Relaxed structures: SrNbF6

In SrNbF6, every Sr atom was replaced by Ge or Ba. Each began in the structure of SrNbF6, and the atoms and the lattice relaxed within its symmetry.

SrNbF6 (Fm-3m), relaxed in SOGGA (VASP):
{"group": "Fm-3m", "cell": {"a": 8.742}, "sites": [["F", "24e", 0, 0, 0.2744], ["Nb", "4b", 0, 0, 0.5], ["Sr", "4a", 0, 0, 0]]}

GeNbF6 (Fm-3m), unstable to distortion according to a learned potential, relaxed in PBEsol (VASP):
{"group": "Fm-3m", "cell": {"a": 8.396}, "sites": [["F", "24e", 0, 0, 0.2648], ["Ge", "4a", 0, 0, 0], ["Nb", "4b", 0, 0, 0.5]]}

GeNbF6 (Fm-3m), unstable to distortion according to a learned potential, relaxed in SOGGA (VASP):
{"group": "Fm-3m", "cell": {"a": 8.386}, "sites": [["F", "24e", 0, 0, 0.2648], ["Ge", "4a", 0, 0, 0], ["Nb", "4b", 0, 0, 0.5]]}

BaNbF6 (Fm-3m), relaxed in PBEsol (VASP):
{"group": "Fm-3m", "cell": {"a": 9.073}, "sites": [["Ba", "4a", 0, 0, 0], ["F", "24e", 0, 0, 0.2823], ["Nb", "4b", 0, 0, 0.5]]}

BaNbF6 (Fm-3m), relaxed in SOGGA (VASP):
{"group": "Fm-3m", "cell": {"a": 9.062}, "sites": [["Ba", "4a", 0, 0, 0], ["F", "24e", 0, 0, 0.2823], ["Nb", "4b", 0, 0, 0.5]]}

BaNbF6 (Fm-3m), held on the lattice of SrNbF6, relaxed in r2SCAN (VASP):
{"group": "Fm-3m", "cell": {"a": 8.787}, "sites": [["Ba", "4a", 0, 0, 0], ["F", "24e", 0, 0, 0.2784], ["Nb", "4b", 0, 0, 0.5]]}

BaNbF6 (Fm-3m), held on the lattice of SrNbF6, relaxed in PBEsol (VASP):
{"group": "Fm-3m", "cell": {"a": 8.749}, "sites": [["Ba", "4a", 0, 0, 0], ["F", "24e", 0, 0, 0.2779], ["Nb", "4b", 0, 0, 0.5]]}

BaNbF6 (Fm-3m), held on the lattice of SrNbF6, relaxed in SOGGA (VASP):
{"group": "Fm-3m", "cell": {"a": 8.742}, "sites": [["Ba", "4a", 0, 0, 0], ["F", "24e", 0, 0, 0.2779], ["Nb", "4b", 0, 0, 0.5]]}
